Relaxed structures from a DFT study of Al on Hf's site in a stack of orthorhombic Hf0.5Zr0.5O2 between W(001) electrodes

They can include metastable forms and reference structures, such as a clean host or a free molecule. Learned potentials proposed many of the starting structures, and made any amorphous part.

A periodic cell (AlHf29O120W78Zr30), relaxed in r2SCAN:
258
Lattice="11.3919 0 0 0.3881 11.6729 0 0.2704 -0.4301 26.0584" pbc="T T T"
W 10.191 6.964 0.035
W 10.869 2.431 0.091
W 3.966 3.334 0.102
W 8.287 4.238 0.067
W 9.468 11.461 0.061
W 8.675 2.031 1.44
W 10.549 4.726 1.432
W 9.802 9.186 1.443
W 2.793 10.061 1.433
W 7.234 10.979 1.426
W 11.26 0.219 1.464
W 4.225 1.135 1.546
W 1.705 2.93 1.477
W 6.141 3.813 1.484
W 3.593 5.571 1.522
W 7.98 6.521 1.46
W 0.987 7.422 1.465
W 5.422 8.331 1.508
W 5.01 10.533 3.05
W 2.063 0.677 3.106
W 6.478 1.578 3.059
W 10.893 2.486 3.111
W 8.338 4.278 3.125
W 1.341 5.153 3.079
W 5.785 6.072 3.091
W 10.176 6.967 3.102
W 3.199 7.837 3.068
W 7.61 8.751 3.082
W 0.626 9.649 3.102
W 9.45 11.438 3.088
W 3.913 3.376 3.153
W 7.227 10.989 4.53
W 11.263 0.24 4.621
W 4.26 1.123 4.602
W 8.686 2.034 4.602
W 1.714 2.927 4.629
W 6.13 3.833 4.645
W 10.526 4.734 4.607
W 7.979 6.538 4.65
W 0.985 7.41 4.626
W 5.399 8.29 4.64
W 9.829 9.203 4.64
W 2.822 10.103 4.586
W 3.555 5.615 4.659
W 6.473 1.567 6.161
W 1.318 5.124 6.225
W 5.79 6.046 6.218
W 3.163 7.867 6.191
W 7.641 8.831 6.217
W 0.661 9.688 6.237
W 5.018 10.508 6.176
W 9.426 11.44 6.187
W 2.07 0.652 6.273
W 10.873 2.515 6.251
W 3.949 3.412 6.308
W 8.319 4.301 6.285
W 10.158 6.954 6.289
W 7.194 11.041 7.5
W 4.319 1.167 7.599
W 11.064 0.241 7.692
W 8.641 2.008 7.737
W 1.715 2.905 7.652
W 10.484 4.76 7.689
W 0.988 7.402 7.687
W 2.901 10.085 7.661
W 6.248 3.812 7.817
W 7.924 6.883 7.837
W 5.398 7.978 7.785
W 3.473 5.682 7.855
W 10.106 9.215 7.905
O 7.188 2.703 9.205
O 4.338 7.124 9.204
O 9.83 0.963 9.323
O 1.932 6.231 9.26
O 6.957 10.991 9.418
O 4.435 1.166 9.61
O 0.973 2.451 9.642
O 3.199 10.392 9.64
Hf 2.403 0.761 9.762
O 10.98 4.818 9.751
O 9.653 9.753 9.82
Hf 7.72 9.172 10.025
Hf 10.368 2.775 10.222
Hf 1.681 4.367 10.207
Hf 6.384 1.162 10.34
Hf 9.089 5.861 10.266
Al 5.092 4.984 10.433
Hf 4.225 8.838 10.356
Hf 0.906 7.493 10.558
Hf 11.03 11.118 10.56
O 3.455 4.483 11.29
O 5.999 9.005 11.312
O 1.13 -0.134 11.373
O 10.473 6.879 11.376
O 11.809 9.227 11.43
O 2.655 1.917 11.536
O 9.37 4.119 11.471
O 7.865 2.027 11.573
O 5.024 6.486 11.562
O 2.714 8.076 11.567
O 7.503 11.23 11.667
O 10.432 1.315 11.767
O 5.808 3.842 11.752
O 0.516 3.514 11.887
O 1.384 5.908 11.854
O 7.7 5.858 11.867
O 8.311 8.437 11.91
O 5.244 1.201 12.124
O 3.953 10.359 12.081
O 10.059 10.656 12.346
Zr 0.958 1.61 12.706
Zr 4.135 2.823 12.657
Zr 7.649 3.843 12.674
Zr 3.324 6.213 12.727
Zr 6.598 7.393 12.693
Zr 2.088 9.926 12.729
Zr 11.008 5.121 12.848
Zr 10.107 8.652 12.782
Zr 5.784 10.89 12.802
Zr 8.518 0.567 12.855
O 3.502 4.545 13.941
O 10.438 6.894 13.944
O 1.078 -0.107 13.966
O 2.625 2.057 14.046
O 9.476 4.404 14.026
O 0.576 9.047 14.025
O 5.946 9.179 13.995
O 7.975 2.268 14.102
O 5.01 6.741 14.053
O 7.481 11.4 14.162
O 2.578 7.254 14.413
O 11.548 2.6 14.457
O 5.31 2.865 14.506
O 7.018 4.931 14.458
O 0.835 5.194 14.519
O 7.75 7.514 14.494
O 4.648 0.174 14.614
O 9.792 0.558 14.614
O 9.516 9.487 14.641
O 3.199 9.845 14.595
Hf 2.755 0.176 15.326
Hf 6.327 1.31 15.35
Hf 9.69 2.531 15.327
Hf 1.884 3.589 15.304
Hf 5.168 4.856 15.296
Hf 8.737 5.947 15.276
Hf 0.696 7.238 15.278
Hf 4.292 8.292 15.302
Hf 7.585 9.529 15.315
Hf 11.219 10.626 15.265
O 10.31 6.68 16.441
O 3.391 4.354 16.525
O 1.327 11.357 16.55
O 2.472 1.86 16.568
O 7.858 2.033 16.62
O 9.363 4.212 16.562
O 4.91 6.536 16.61
O 11.844 8.869 16.633
O 5.807 9.028 16.557
O 7.328 11.189 16.611
O 0.704 3.61 17.016
O 1.36 6.269 17.035
O 10.079 10.647 16.994
O 5.183 1.31 17.085
O 10.319 1.619 17.079
O 5.838 3.932 17.066
O 7.625 5.961 17.07
O 3.136 8.302 17.053
O 8.237 8.578 17.051
O 3.744 10.936 17.115
Zr 10.998 5.151 17.746
Zr 8.631 0.468 17.841
Zr 10.088 8.666 17.826
Zr 0.805 1.546 17.867
Zr 4.111 2.841 17.886
Zr 7.7 3.923 17.876
Zr 3.207 6.311 17.871
Zr 6.542 7.506 17.869
Zr 2.056 9.829 17.909
Zr 5.635 10.965 17.855
O 10.424 6.931 18.947
O 7.046 -0.182 19.112
O 1.168 -0.084 19.129
O 2.574 2.157 19.123
O 9.53 4.429 19.121
O 3.545 4.633 19.09
O 5.951 9.309 19.129
O 7.992 2.285 19.2
O 5.08 6.837 19.255
O 0.561 9.131 19.366
O 9.452 9.767 19.433
O 9.803 0.577 19.527
O 0.863 5.229 19.515
O 4.662 0.307 19.617
O 11.521 2.586 19.582
O 7.065 4.954 19.648
O 2.649 7.287 19.638
O 7.845 7.643 19.572
O 3.347 9.821 19.632
O 5.295 2.892 19.673
Hf 0.678 7.182 20.219
Hf 8.847 6.057 20.315
Hf 7.608 9.657 20.262
Hf 2.825 0.055 20.45
Hf 6.443 1.325 20.435
Hf 9.656 2.542 20.422
Hf 1.793 3.623 20.36
Hf 5.143 4.986 20.366
Hf 4.362 8.34 20.608
Hf 11.129 10.727 20.576
O 10.42 6.685 21.421
O 3.289 4.425 21.642
O 7.545 11.182 21.604
O 2.537 1.821 21.659
O 9.46 4.314 21.729
O 6.176 8.916 21.724
O 1.466 11.207 21.698
O 7.94 2.203 21.793
O 10.297 1.043 21.892
O 4.856 6.508 21.881
O 10.388 9.561 21.936
O 0.573 3.431 22.037
O 5.788 3.89 22.021
O 7.683 6.254 22.02
O 1.331 6.425 21.983
O 5.261 1.198 22.121
O 4.105 10.803 22.114
O 3.12 8.283 22.272
Zr 4.156 2.789 22.575
Zr 7.602 4.302 22.73
Zr 0.782 1.349 22.761
Zr 11.183 5.318 22.786
Zr 3.064 6.297 23.043
Zr 6.026 10.974 22.991
Zr 6.42 7.416 23.336
Zr 8.891 1.244 23.52
Zr 2.863 9.884 23.62
Zr 10.195 8.945 23.945
O 6.956 0.667 24.038
O 1.515 5.067 24.011
O 8.041 8.482 23.974
O 0.93 9.24 24.03
O 1.939 0.302 24.105
O 6.585 5.433 24.14
O 10.373 6.651 24.101
O 5.189 9.396 24.128
O 9.773 11.024 24.11
O 10.864 1.913 24.221
O 8.505 3.276 24.224
O 3.838 3.396 24.349
W 6.448 0.834 25.915
W 1.767 5.046 25.922
W 5.16 10.242 25.934
W 2.434 0.127 26.037
W 5.992 5.848 25.962
W 3.634 7.154 25.981
W 7.823 8.277 26.025
W 0.911 9.222 26.046
